Relaxed point defects in SrCaU2O8 (R-3m)

Each is one defect in a periodic cell, named by the atoms that it adds and removes. Nearby atoms may have rearranged, and its site needn't be the most stable one. Unless it was free, the lattice is the bulk crystal's, which may come from another functional.

Ir in place of one Ca atom (Ca6IrO56Sr7U14, charge +1), loosely relaxed in r2SCAN:
84
Lattice="-9.7438 3.3754 0 -1.9488 10.1261 0 -1.9488 -1.1251 -12.0576" pbc="T T T"
Sr -7.801 2.232 -12.051
O -3.91 0.024 -10.938
O -9.769 3.388 -10.926
O -5.878 3.442 -10.904
O -3.863 6.744 -10.869
O -11.665 6.765 -10.927
O -7.79 6.761 -10.886
O -9.736 10.119 -10.908
O -3.911 2.328 -9.472
O -7.87 2.285 -9.43
O -9.699 5.663 -9.422
O -5.844 5.816 -9.393
O -11.637 8.989 -9.394
O -7.758 8.978 -9.442
O -3.944 8.977 -9.44
U -3.91 0.105 -8.966
U -9.752 3.399 -8.961
U -11.663 6.773 -8.958
U -5.86 3.414 -8.945
U -7.756 6.808 -8.886
U -3.93 6.81 -8.88
U -9.745 10.126 -8.939
O -5.911 1.162 -8.544
O -1.912 1.166 -8.533
O -7.76 4.559 -8.412
O -3.912 4.582 -8.419
O -9.659 7.864 -8.359
O -11.767 11.221 -8.377
O -5.852 8.064 -8.107
O -3.911 0.399 -7.091
O -5.84 3.341 -7.015
O -9.756 3.393 -7.001
O -1.937 3.378 -7.003
O -9.739 10.144 -6.98
O -7.522 6.784 -6.808
O -4.168 6.796 -6.81
Ca -1.958 1.138 -6.056
Ca -5.851 1.133 -6.043
Ca -7.786 4.482 -6.009
Ca -3.893 4.487 -6.022
Ca -9.699 7.867 -6.026
Ir -5.845 7.875 -6.034
Ca -11.737 11.256 -6.041
O -7.525 8.951 -5.254
O -4.169 8.964 -5.257
O -7.808 2.243 -5.063
O -9.73 5.604 -5.066
O -11.696 8.979 -5.086
O -3.903 2.279 -5.05
O -5.832 5.222 -4.975
O -5.84 7.683 -3.959
O -1.982 1.063 -3.654
O -9.668 7.902 -3.689
O -11.776 11.258 -3.706
O -7.78 11.165 -3.646
O -7.832 4.455 -3.532
O -3.832 4.458 -3.521
U -7.763 8.938 -3.185
U -3.935 8.94 -3.18
U -3.883 2.207 -3.12
U -5.833 5.515 -3.1
U -9.735 5.598 -3.107
U -1.946 5.621 -3.128
U -9.772 12.349 -3.108
O -5.847 9.933 -2.674
O -9.799 10.134 -2.67
O -9.788 3.333 -2.643
O -5.831 3.294 -2.593
O -1.873 3.336 -2.635
O -7.748 6.769 -2.626
O -3.935 6.768 -2.624
O -3.865 2.178 -1.161
O -1.956 5.628 -1.158
O -7.827 9.003 -1.195
O -3.903 8.985 -1.18
O -9.718 5.608 -1.141
O -5.833 5.598 -1.127
O -9.77 12.358 -1.139
Sr -1.942 3.389 -0.015
Sr -7.769 6.765 -0.002
Sr -3.893 6.791 -0.001
Sr -9.743 10.124 -0.004
Sr -5.848 10.082 -0.005
Sr -1.975 10.107 -0.005

Ir in place of one Ca atom (Ca6IrO56Sr7U14, charge +3), loosely relaxed in r2SCAN:
84
Lattice="-9.7438 3.3754 0 -1.9488 10.1261 0 -1.9488 -1.1251 -12.0576" pbc="T T T"
Sr -5.854 5.643 -12.051
Sr -11.685 8.997 -12.051
Sr -7.773 8.974 -12.051
Sr -7.781 2.236 -12.044
Sr -9.73 5.617 -12.045
O -3.891 0.045 -10.897
O -9.748 3.347 -10.868
O -5.849 3.397 -10.871
O -11.69 6.743 -10.892
O -7.824 6.724 -10.896
O -3.858 6.728 -10.895
O -9.705 10.115 -10.868
O -3.905 2.289 -9.379
O -9.764 5.593 -9.378
O -5.844 5.743 -9.438
O -7.677 8.935 -9.438
O -3.997 8.935 -9.44
O -11.646 8.988 -9.382
O -7.786 2.247 -9.349
U -9.753 3.365 -8.917
U -5.836 3.39 -8.917
U -11.687 6.746 -8.935
U -7.77 6.748 -8.917
U -3.903 6.762 -8.92
U -9.723 10.11 -8.916
U -5.845 10.107 -8.92
O -5.793 1.067 -8.4
O -2.01 1.064 -8.401
O -7.766 4.563 -8.395
O -3.908 4.588 -8.399
O -9.651 7.844 -8.398
O -11.755 11.234 -8.4
O -5.84 7.87 -8.144
O -9.737 3.381 -6.973
O -5.83 3.365 -6.973
O -1.942 3.373 -6.993
O -9.745 10.117 -6.973
O -7.567 6.863 -6.821
O -4.105 6.879 -6.823
O -5.848 9.874 -6.827
Ca -1.966 1.102 -6.026
Ca -7.765 4.515 -6.02
Ca -3.896 4.526 -6.025
Ca -9.709 7.863 -6.023
Ir -5.838 7.873 -6.024
Ca -7.782 11.218 -6.021
Ca -11.713 11.257 -6.023
O -5.831 5.87 -5.221
O -7.578 8.867 -5.22
O -4.109 8.881 -5.225
O -7.788 2.245 -5.055
O -3.899 2.253 -5.074
O -9.738 5.612 -5.076
O -11.677 9.002 -5.076
O -5.837 7.871 -3.907
O -1.963 1.056 -3.651
O -7.721 4.554 -3.646
O -3.936 4.551 -3.647
O -9.671 7.883 -3.646
O -7.77 11.161 -3.645
O -11.77 11.275 -3.648
U -7.786 2.248 -3.115
U -3.894 2.228 -3.131
U -9.722 5.627 -3.133
U -5.834 5.634 -3.127
U -1.955 5.634 -3.135
U -7.779 8.983 -3.132
U -3.906 8.997 -3.133
O -5.826 3.333 -2.665
O -9.71 3.4 -2.667
O -1.945 3.37 -2.694
O -9.776 10.131 -2.666
O -7.682 6.809 -2.608
O -4.001 6.81 -2.608
O -5.835 9.998 -2.61
O -3.882 2.22 -1.176
O -9.726 5.648 -1.18
O -5.839 5.574 -1.15
O -1.974 5.63 -1.181
O -7.82 9.016 -1.156
O -3.855 9.02 -1.153
O -9.732 12.375 -1.156
Sr -9.742 3.377 0
Sr -1.95 3.383 -0.001

Ir in place of one Ca atom (Ca6IrO56Sr7U14, charge -1), loosely relaxed in r2SCAN:
84
Lattice="-9.7438 3.3754 0 -1.9488 10.1261 0 -1.9488 -1.1251 -12.0576" pbc="T T T"
Sr -3.901 2.255 -12.052
O -3.862 6.749 -10.958
O -7.818 6.759 -10.965
O -3.898 0.008 -10.917
O -9.761 3.37 -10.937
O -5.853 3.365 -10.92
O -11.685 6.749 -10.929
O -9.742 10.13 -10.928
O -5.846 5.645 -9.566
O -9.732 5.623 -9.47
O -11.68 8.985 -9.455
O -7.799 8.986 -9.455
O -3.895 8.987 -9.451
O -7.825 2.265 -9.449
O -3.895 2.278 -9.443
U -9.751 3.363 -8.962
U -11.682 6.747 -8.953
U -7.81 6.735 -8.971
U -3.882 6.732 -8.962
U -9.741 10.12 -8.953
U -3.902 0.03 -8.939
U -5.853 3.397 -8.948
O -5.876 1.136 -8.493
O -1.923 1.134 -8.471
O -7.784 4.517 -8.444
O -3.907 4.529 -8.44
O -9.741 7.852 -8.435
O -5.847 7.897 -8.41
O -11.698 11.223 -8.439
O -5.846 3.329 -6.993
O -9.742 3.368 -7
O -1.955 3.369 -6.992
O -9.736 10.123 -6.996
O -5.853 10.261 -7.04
O -7.866 6.77 -6.883
O -3.829 6.782 -6.878
Ir -5.847 6.809 -6.739
Ca -1.969 1.098 -6.019
Ca -7.815 4.474 -6.025
Ca -3.879 4.477 -6.022
Ca -9.735 7.886 -5.995
Ca -7.78 11.224 -6.023
Ca -11.696 11.26 -5.998
O -7.794 2.245 -5.073
O -3.893 2.256 -5.063
O -9.771 5.614 -5.066
O -5.846 5.623 -5.132
O -11.67 8.996 -5.058
O -7.875 9.058 -5.01
O -3.818 9.057 -5.015
O -1.952 1.157 -3.586
O -7.791 4.506 -3.633
O -3.905 4.514 -3.627
O -9.76 7.854 -3.584
O -11.67 11.241 -3.591
O -7.797 11.303 -3.595
O -5.849 7.854 -3.504
U -7.788 2.259 -3.101
U -3.905 2.271 -3.091
U -9.753 5.619 -3.099
U -1.943 5.626 -3.09
U -5.849 5.671 -3.094
U -7.783 9.003 -3.11
U -3.91 9.003 -3.115
O -9.734 3.382 -2.608
O -5.848 3.417 -2.594
O -1.973 3.391 -2.585
O -7.807 6.723 -2.593
O -3.884 6.735 -2.599
O -9.729 10.127 -2.599
O -5.854 10.157 -2.613
O -3.911 2.266 -1.109
O -9.761 5.622 -1.118
O -5.845 5.636 -1.096
O -1.94 5.628 -1.11
O -7.784 8.997 -1.133
O -3.905 9.009 -1.14
O -9.736 12.385 -1.123
Sr -5.852 3.388 -0.001
Sr -7.799 6.748 -0.014
Sr -3.895 6.761 -0.012
Sr -9.732 10.126 -0.014
Sr -5.844 10.13 -0.008
Sr -1.958 10.119 -0.006

Ir in place of one Ca atom (Ca6IrO56Sr7U14, atomic moments summing to 0.9 μB), loosely relaxed in r2SCAN:
84
Lattice="-9.7438 3.3754 0 -1.9488 10.1261 0 -1.9488 -1.1251 -12.0576" pbc="T T T"
O -3.854 6.741 -10.967
O -7.82 6.759 -10.975
O -3.899 0.02 -10.913
O -9.764 3.367 -10.925
O -5.861 3.374 -10.909
O -11.685 6.751 -10.923
O -9.737 10.137 -10.911
O -5.849 5.67 -9.555
O -9.719 5.632 -9.477
O -11.672 8.987 -9.455
O -7.794 8.96 -9.454
O -3.902 8.957 -9.456
O -7.84 2.275 -9.42
O -3.894 2.302 -9.428
U -3.905 0.05 -8.956
U -9.756 3.362 -8.965
U -5.856 3.406 -8.953
U -11.678 6.748 -8.961
U -7.818 6.738 -8.992
U -3.872 6.737 -8.983
U -9.737 10.121 -8.952
O -5.875 1.133 -8.505
O -1.92 1.126 -8.491
O -7.781 4.554 -8.434
O -3.908 4.574 -8.434
O -9.716 7.838 -8.422
O -5.848 7.899 -8.409
O -11.729 11.203 -8.422
O -5.852 10.258 -7.057
O -5.845 3.345 -7.008
O -9.748 3.362 -7.01
O -1.953 3.364 -7.008
O -9.734 10.119 -7.004
O -7.807 6.779 -6.84
O -3.888 6.787 -6.83
Ir -5.848 6.861 -6.724
Ca -1.966 1.099 -6.012
Ca -7.831 4.445 -6.003
Ca -3.863 4.45 -6.001
Ca -9.73 7.876 -5.979
Ca -11.7 11.248 -5.979
Ca -7.782 11.23 -6.014
O -5.849 5.617 -5.152
O -7.799 2.237 -5.078
O -3.893 2.25 -5.07
O -9.766 5.606 -5.073
O -11.669 8.985 -5.066
O -7.868 9.059 -5.01
O -3.825 9.054 -5.014
O -1.95 1.155 -3.586
O -7.784 4.503 -3.635
O -3.912 4.514 -3.63
O -9.756 7.848 -3.583
O -11.677 11.234 -3.587
O -7.796 11.304 -3.593
O -5.849 7.844 -3.516
U -7.787 2.255 -3.101
U -3.906 2.269 -3.093
U -9.753 5.616 -3.101
U -1.943 5.623 -3.093
U -5.849 5.667 -3.088
U -7.783 9.001 -3.103
U -3.91 9.002 -3.108
O -9.729 3.38 -2.615
O -5.848 3.42 -2.594
O -1.977 3.392 -2.591
O -7.8 6.715 -2.596
O -3.892 6.728 -2.599
O -9.73 10.125 -2.606
O -5.852 10.153 -2.62
O -3.912 2.265 -1.109
O -9.765 5.623 -1.121
O -5.845 5.636 -1.095
O -1.939 5.629 -1.113
O -7.78 8.994 -1.132
O -3.906 9.009 -1.136
O -9.735 12.384 -1.122
Sr -5.854 3.39 -0.006
Sr -1.956 3.387 -0.005
Sr -7.802 6.743 -0.027
Sr -3.895 6.762 -0.025
Sr -9.724 10.124 -0.03
Sr -5.845 10.133 -0.022
Sr -1.957 10.12 -0.021

Ir in place of one Ca atom (Ca6IrO56Sr7U14, charge +2, atomic moments summing to 1 μB), loosely relaxed in r2SCAN:
84
Lattice="-9.7438 3.3754 0 -1.9488 10.1261 0 -1.9488 -1.1251 -12.0576" pbc="T T T"
Sr -7.797 2.231 -12.052
O -3.906 0.037 -10.92
O -9.767 3.374 -10.909
O -5.872 3.431 -10.895
O -3.861 6.74 -10.88
O -11.675 6.756 -10.919
O -7.804 6.75 -10.895
O -9.725 10.119 -10.895
O -7.851 2.28 -9.404
O -3.912 2.323 -9.435
O -9.717 5.644 -9.415
O -5.847 5.805 -9.413
O -11.635 8.985 -9.395
O -7.729 8.959 -9.435
O -3.968 8.961 -9.433
U -11.668 6.767 -8.954
U -3.909 0.082 -8.949
U -9.756 3.389 -8.95
U -5.858 3.41 -8.939
U -7.766 6.787 -8.902
U -3.919 6.793 -8.897
U -9.74 10.12 -8.933
O -5.883 1.139 -8.507
O -1.938 1.143 -8.501
O -7.761 4.572 -8.403
O -3.915 4.601 -8.411
O -9.653 7.853 -8.368
O -11.771 11.219 -8.383
O -5.85 8 -8.101
O -5.838 3.348 -7.006
O -9.753 3.389 -6.996
O -1.94 3.381 -7.003
O -9.743 10.136 -6.98
O -5.857 10.346 -7.022
O -7.523 6.803 -6.792
O -4.164 6.817 -6.795
Ca -1.962 1.139 -6.06
Ca -5.847 1.129 -6.05
Ca -7.781 4.483 -6.006
Ca -3.896 4.493 -6.016
Ca -9.705 7.866 -6.026
Ir -5.846 7.874 -6.033
Ca -11.73 11.257 -6.04
O -7.527 8.93 -5.271
O -4.168 8.944 -5.272
O -7.803 2.241 -5.062
O -3.905 2.273 -5.06
O -9.735 5.608 -5.069
O -11.692 8.987 -5.085
O -5.835 5.401 -5.043
O -5.842 7.747 -3.963
O -1.982 1.049 -3.663
O -9.664 7.904 -3.682
O -7.776 11.146 -3.655
O -11.784 11.269 -3.698
O -7.806 4.479 -3.565
O -3.86 4.483 -3.559
U -7.772 8.955 -3.169
U -3.926 8.961 -3.164
U -3.886 2.211 -3.127
U -5.835 5.539 -3.117
U -9.732 5.606 -3.116
U -1.952 5.627 -3.132
U -9.767 12.355 -3.112
O -1.892 3.341 -2.662
O -5.844 9.942 -2.652
O -9.8 10.137 -2.67
O -5.831 3.299 -2.631
O -9.77 3.353 -2.65
O -7.724 6.786 -2.633
O -3.963 6.788 -2.63
O -3.871 2.19 -1.171
O -9.721 5.622 -1.157
O -1.967 5.628 -1.17
O -7.831 9.007 -1.186
O -3.888 8.996 -1.171
O -5.837 5.584 -1.146
O -9.76 12.365 -1.147
Sr -1.946 3.39 -0.014
Sr -7.775 6.756 -0.002
Sr -3.899 6.783 -0.005
Sr -9.743 10.124 -0.004
Sr -5.844 10.09 -0.003
Sr -1.968 10.115 -0.005

Ir in place of one Ca atom (Ca6IrO56Sr7U14, charge +3), loosely relaxed in HSE06:
84
Lattice="-9.7438 3.3754 0 -1.9488 10.1261 0 -1.9488 -1.1251 -12.0576" pbc="T T T"
Sr -7.781 2.239 -12.052
Sr -3.898 2.254 -12.054
Sr -5.859 5.654 -12.053
Sr -11.685 8.997 -12.053
Sr -7.769 8.965 -12.053
Sr -9.722 5.622 -12.046
O -3.893 0.058 -10.879
O -11.692 6.743 -10.866
O -7.832 6.719 -10.879
O -3.846 6.723 -10.877
O -9.753 3.339 -10.838
O -5.851 3.402 -10.841
O -9.697 10.117 -10.837
O -3.907 2.304 -9.364
O -9.776 5.583 -9.366
O -5.843 5.771 -9.442
O -7.656 8.92 -9.443
O -4.021 8.922 -9.445
O -11.63 8.982 -9.368
O -7.785 2.248 -9.329
U -9.753 3.37 -8.914
U -5.831 3.388 -8.914
U -11.687 6.746 -8.934
U -7.764 6.749 -8.912
U -3.906 6.768 -8.917
U -9.725 10.107 -8.913
U -5.848 10.1 -8.916
O -5.782 1.046 -8.404
O -2.029 1.044 -8.402
O -7.753 4.582 -8.399
O -3.914 4.612 -8.4
O -9.624 7.835 -8.398
O -11.776 11.235 -8.405
O -5.84 7.871 -8.13
O -9.729 3.39 -7.005
O -5.826 3.353 -7.005
O -1.941 3.372 -7.027
O -9.758 10.12 -7.005
O -7.551 6.869 -6.828
O -4.116 6.891 -6.833
O -5.852 9.857 -6.834
Ca -1.987 1.075 -6.027
Ca -7.744 4.542 -6.021
Ca -3.91 4.559 -6.025
Ca -9.675 7.857 -6.023
Ir -5.838 7.873 -6.025
Ca -7.769 11.185 -6.023
Ca -11.748 11.262 -6.025
O -5.827 5.888 -5.214
O -7.566 8.856 -5.212
O -4.125 8.875 -5.218
O -7.789 2.245 -5.02
O -3.904 2.264 -5.041
O -9.746 5.602 -5.042
O -11.665 9.001 -5.042
O -5.837 7.873 -3.92
O -1.975 1.037 -3.649
O -7.701 4.573 -3.647
O -3.948 4.57 -3.644
O -9.649 7.882 -3.643
O -7.765 11.134 -3.647
O -11.798 11.284 -3.649
U -7.787 2.247 -3.112
U -3.898 2.23 -3.131
U -9.721 5.623 -3.133
U -5.83 5.643 -3.129
U -1.953 5.636 -3.133
U -7.774 8.978 -3.133
U -3.915 8.995 -3.135
O -5.823 3.315 -2.683
O -9.698 3.411 -2.681
O -1.945 3.37 -2.717
O -9.793 10.136 -2.681
O -7.657 6.822 -2.605
O -4.024 6.824 -2.604
O -5.835 9.973 -2.608
O -3.88 2.215 -1.204
O -5.838 5.56 -1.166
O -1.983 5.627 -1.21
O -9.719 5.655 -1.209
O -7.83 9.022 -1.173
O -3.847 9.026 -1.168
O -9.73 12.376 -1.181
Sr -1.955 10.123 -0.003

Ir in place of one Ca atom (Ca6IrO56Sr7U14, charge +2, atomic moments summing to 0.9 μB), loosely relaxed in HSE06:
84
Lattice="-9.7438 3.3754 0 -1.9488 10.1261 0 -1.9488 -1.1251 -12.0576" pbc="T T T"
Sr -7.802 2.228 -12.052
O -3.911 0.052 -10.901
O -9.778 3.379 -10.893
O -5.884 3.449 -10.863
O -3.845 6.734 -10.863
O -11.671 6.757 -10.898
O -7.804 6.752 -10.887
O -9.72 10.126 -10.87
O -7.877 2.291 -9.397
O -3.916 2.343 -9.429
O -9.71 5.646 -9.415
O -5.846 5.852 -9.411
O -7.722 8.945 -9.44
O -3.982 8.948 -9.439
O -11.604 8.971 -9.386
U -3.914 0.097 -8.96
U -9.758 3.4 -8.962
U -11.656 6.768 -8.959
U -5.859 3.417 -8.938
U -7.76 6.799 -8.902
U -3.924 6.808 -8.893
U -9.743 10.12 -8.935
O -5.9 1.141 -8.538
O -1.933 1.143 -8.532
O -7.741 4.594 -8.413
O -3.918 4.637 -8.417
O -9.62 7.841 -8.356
O -11.801 11.205 -8.381
O -5.852 8.023 -8.075
O -5.862 10.399 -7.075
O -5.834 3.344 -7.04
O -9.746 3.403 -7.039
O -1.935 3.379 -7.04
O -9.753 10.143 -7.017
O -7.504 6.8 -6.793
O -4.181 6.821 -6.794
Ca -1.965 1.121 -6.059
Ca -7.777 4.501 -6.007
Ca -3.891 4.515 -6.02
Ca -9.657 7.861 -6.023
Ir -5.846 7.873 -6.033
Ca -7.801 11.232 -6.046
Ca -11.78 11.261 -6.043
O -7.51 8.925 -5.273
O -4.188 8.948 -5.272
O -7.81 2.241 -5.025
O -3.909 2.276 -5.026
O -5.829 5.351 -4.992
O -9.741 5.592 -5.027
O -11.683 8.981 -5.048
O -5.84 7.725 -3.989
O -2 1.027 -3.653
O -9.634 7.917 -3.685
O -11.816 11.281 -3.708
O -7.775 11.109 -3.649
O -7.81 4.478 -3.535
O -3.844 4.479 -3.528
U -7.768 8.94 -3.173
U -3.932 8.949 -3.164
U -3.884 2.204 -3.127
U -5.829 5.524 -3.106
U -9.728 5.596 -3.104
U -1.949 5.627 -3.129
U -9.78 12.354 -3.106
O -1.866 3.331 -2.669
O -5.845 9.897 -2.656
O -9.832 10.15 -2.678
O -5.827 3.277 -2.639
O -9.776 3.35 -2.65
O -7.71 6.799 -2.627
O -3.971 6.801 -2.624
O -3.861 2.173 -1.203
O -9.709 5.617 -1.173
O -5.832 5.567 -1.165
O -1.972 5.621 -1.194
O -7.844 9.014 -1.204
O -3.889 8.997 -1.178
O -9.763 12.365 -1.168
Sr -1.941 3.392 -0.013
Sr -7.766 6.769 -0.002
Sr -3.896 6.801 -0.005
Sr -9.743 10.124 -0.004
Sr -5.847 10.072 -0.002
Sr -1.976 10.103 -0.007

Ir in place of one Ca atom (Ca6IrO56Sr7U14, charge +1), loosely relaxed in HSE06:
84
Lattice="-9.7438 3.3754 0 -1.9488 10.1261 0 -1.9488 -1.1251 -12.0576" pbc="T T T"
Sr -7.805 2.231 -12.051
O -3.914 0.029 -10.917
O -9.773 3.394 -10.912
O -5.888 3.455 -10.874
O -3.851 6.744 -10.851
O -11.662 6.764 -10.907
O -7.789 6.766 -10.877
O -9.736 10.126 -10.888
O -3.915 2.336 -9.467
O -7.891 2.291 -9.424
O -9.695 5.661 -9.422
O -5.842 5.848 -9.392
O -11.61 8.974 -9.391
O -7.759 8.973 -9.447
O -3.946 8.975 -9.445
U -3.914 0.112 -8.974
U -9.754 3.406 -8.972
U -11.654 6.772 -8.962
U -5.86 3.418 -8.944
U -7.755 6.817 -8.892
U -3.93 6.821 -8.882
U -9.747 10.123 -8.942
O -5.921 1.163 -8.566
O -1.91 1.167 -8.556
O -7.74 4.571 -8.423
O -3.916 4.605 -8.426
O -9.64 7.854 -8.354
O -11.787 11.208 -8.378
O -5.854 8.078 -8.117
O -3.913 0.41 -7.124
O -5.836 3.338 -7.044
O -9.752 3.404 -7.039
O -1.935 3.376 -7.037
O -9.743 10.149 -7.013
O -7.53 6.788 -6.834
O -4.16 6.807 -6.834
Ca -1.959 1.122 -6.05
Ca -7.784 4.499 -6.015
Ca -3.889 4.508 -6.031
Ca -9.67 7.862 -6.023
Ir -5.845 7.876 -6.033
Ca -7.803 11.239 -6.035
Ca -11.767 11.259 -6.043
O -7.533 8.94 -5.231
O -4.161 8.96 -5.23
O -11.694 8.974 -5.052
O -7.809 2.245 -5.029
O -3.908 2.282 -5.021
O -9.735 5.591 -5.028
O -5.83 5.211 -4.941
O -5.837 7.67 -3.949
O -9.649 7.914 -3.688
O -11.796 11.268 -3.711
O -2.001 1.051 -3.643
O -7.776 11.14 -3.64
O -7.833 4.455 -3.51
O -3.822 4.458 -3.499
U -7.762 8.927 -3.184
U -3.936 8.931 -3.173
U -3.883 2.203 -3.121
U -5.829 5.508 -3.092
U -9.733 5.591 -3.094
U -1.945 5.624 -3.123
U -9.782 12.35 -3.103
O -5.849 9.901 -2.675
O -9.826 10.148 -2.674
O -9.792 3.334 -2.644
O -5.828 3.283 -2.6
O -1.852 3.331 -2.641
O -7.746 6.772 -2.621
O -3.933 6.774 -2.617
O -3.856 2.167 -1.191
O -9.714 5.601 -1.154
O -1.956 5.621 -1.177
O -7.838 9.004 -1.214
O -3.904 8.983 -1.189
O -9.772 12.359 -1.159
O -5.83 5.59 -1.149
Sr -1.938 3.39 -0.015
Sr -7.765 6.771 -0.002
Sr -3.89 6.799 -0.002
Sr -9.744 10.124 -0.004
Sr -5.852 10.075 -0.005
Sr -1.978 10.101 -0.006

Ir in place of one Ca atom (Ca6IrO56Sr7U14, atomic moments summing to 0.9 μB), loosely relaxed in HSE06:
84
Lattice="-9.7438 3.3754 0 -1.9488 10.1261 0 -1.9488 -1.1251 -12.0576" pbc="T T T"
O -3.85 6.737 -10.95
O -7.822 6.757 -10.962
O -3.9 0.024 -10.892
O -9.765 3.366 -10.905
O -5.866 3.366 -10.891
O -11.683 6.75 -10.901
O -9.737 10.139 -10.887
O -5.85 5.66 -9.559
O -9.713 5.632 -9.477
O -3.901 8.948 -9.455
O -11.67 8.983 -9.455
O -7.796 8.955 -9.456
O -7.848 2.275 -9.413
O -3.894 2.303 -9.428
U -3.905 0.051 -8.962
U -9.755 3.358 -8.966
U -5.858 3.405 -8.959
U -11.675 6.749 -8.964
U -7.82 6.733 -9
U -3.87 6.731 -8.986
U -9.736 10.117 -8.951
O -5.874 1.13 -8.526
O -1.918 1.122 -8.513
O -7.779 4.555 -8.449
O -3.907 4.58 -8.45
O -9.712 7.834 -8.429
O -5.849 7.875 -8.446
O -11.734 11.193 -8.427
O -5.852 10.257 -7.094
O -5.843 3.347 -7.042
O -9.75 3.363 -7.039
O -1.955 3.362 -7.042
O -9.727 10.117 -7.031
O -7.805 6.764 -6.881
O -3.89 6.773 -6.868
Ir -5.848 6.863 -6.743
Ca -1.968 1.1 -6.003
Ca -7.824 4.461 -5.997
Ca -3.869 4.466 -5.996
Ca -9.715 7.87 -5.973
Ca -11.713 11.244 -5.975
Ca -7.782 11.23 -6.006
O -7.8 2.24 -5.055
O -5.848 5.649 -5.117
O -3.893 2.249 -5.047
O -9.77 5.608 -5.047
O -11.664 8.988 -5.039
O -7.861 9.062 -4.967
O -3.837 9.054 -4.973
O -1.949 1.159 -3.572
O -7.786 4.505 -3.633
O -3.912 4.516 -3.629
O -9.756 7.846 -3.571
O -11.674 11.237 -3.579
O -7.8 11.316 -3.583
O -5.85 7.844 -3.446
U -7.787 2.259 -3.107
U -3.906 2.274 -3.095
U -9.755 5.616 -3.101
U -1.941 5.624 -3.094
U -5.849 5.674 -3.089
U -7.786 9.004 -3.09
U -3.907 9.005 -3.096
O -9.727 3.382 -2.609
O -5.847 3.428 -2.597
O -1.98 3.396 -2.589
O -7.808 6.71 -2.588
O -3.882 6.725 -2.595
O -9.728 10.125 -2.601
O -5.856 10.162 -2.611
O -3.914 2.271 -1.131
O -9.77 5.62 -1.14
O -5.845 5.634 -1.116
O -1.935 5.628 -1.134
O -7.783 8.994 -1.143
O -3.903 9.012 -1.149
O -9.73 12.385 -1.147
Sr -5.856 3.389 -0.013
Sr -1.954 3.39 -0.014
Sr -7.801 6.74 -0.028
Sr -3.895 6.758 -0.025
Sr -9.727 10.127 -0.03
Sr -5.848 10.135 -0.02
Sr -1.95 10.117 -0.017

Ir in place of one Ca atom (Ca6IrO56Sr7U14, charge -1), loosely relaxed in HSE06:
84
Lattice="-9.7438 3.3754 0 -1.9488 10.1261 0 -1.9488 -1.1251 -12.0576" pbc="T T T"
O -3.899 0.009 -10.9
O -9.761 3.369 -10.915
O -5.855 3.356 -10.907
O -3.864 6.747 -10.933
O -11.681 6.751 -10.908
O -7.816 6.756 -10.941
O -9.744 10.13 -10.906
O -5.847 5.625 -9.577
O -9.725 5.622 -9.464
O -11.683 8.986 -9.452
O -7.829 2.267 -9.444
O -3.891 2.277 -9.443
O -7.799 8.978 -9.448
O -3.897 8.98 -9.444
U -3.902 0.037 -8.956
U -9.75 3.359 -8.964
U -5.854 3.394 -8.96
U -11.68 6.748 -8.958
U -7.803 6.727 -8.965
U -3.89 6.725 -8.955
U -9.741 10.121 -8.956
O -5.874 1.131 -8.512
O -1.921 1.131 -8.481
O -7.78 4.518 -8.454
O -3.909 4.532 -8.453
O -5.848 7.864 -8.457
O -11.698 11.22 -8.451
O -9.743 7.853 -8.45
O -5.854 10.251 -7.082
O -5.845 3.322 -7.031
O -9.744 3.367 -7.026
O -1.955 3.371 -7.024
O -9.731 10.122 -7.021
O -7.874 6.77 -6.92
O -3.821 6.78 -6.912
Ir -5.847 6.79 -6.776
Ca -1.968 1.103 -6.013
Ca -7.795 4.501 -6.027
Ca -3.898 4.502 -6.025
Ca -9.722 7.879 -5.993
Ca -7.781 11.226 -6.018
Ca -11.709 11.257 -5.995
O -5.847 5.646 -5.098
O -7.796 2.249 -5.05
O -3.894 2.253 -5.041
O -9.771 5.614 -5.038
O -11.667 8.997 -5.031
O -7.865 9.061 -4.961
O -3.835 9.057 -4.967
O -1.951 1.161 -3.572
O -7.793 4.508 -3.628
O -3.904 4.515 -3.622
O -9.761 7.852 -3.572
O -11.668 11.244 -3.581
O -7.801 11.313 -3.584
O -5.85 7.853 -3.444
U -7.788 2.264 -3.107
U -3.906 2.277 -3.094
U -9.752 5.619 -3.098
U -1.942 5.626 -3.092
U -5.849 5.675 -3.097
U -7.787 9.005 -3.086
U -3.908 9.006 -3.094
O -9.732 3.385 -2.605
O -5.848 3.425 -2.6
O -1.975 3.394 -2.586
O -7.813 6.72 -2.589
O -3.876 6.731 -2.599
O -9.73 10.126 -2.599
O -5.857 10.167 -2.609
O -3.912 2.271 -1.133
O -9.765 5.621 -1.138
O -5.845 5.637 -1.122
O -1.936 5.628 -1.133
O -7.784 8.997 -1.14
O -3.904 9.011 -1.148
O -9.733 12.387 -1.148
Sr -5.853 3.388 -0.006
Sr -1.95 3.384 -0.002
Sr -7.798 6.744 -0.013
Sr -3.895 6.755 -0.013
Sr -9.737 10.129 -0.014
Sr -5.848 10.133 -0.003
Sr -1.95 10.118 -0.001
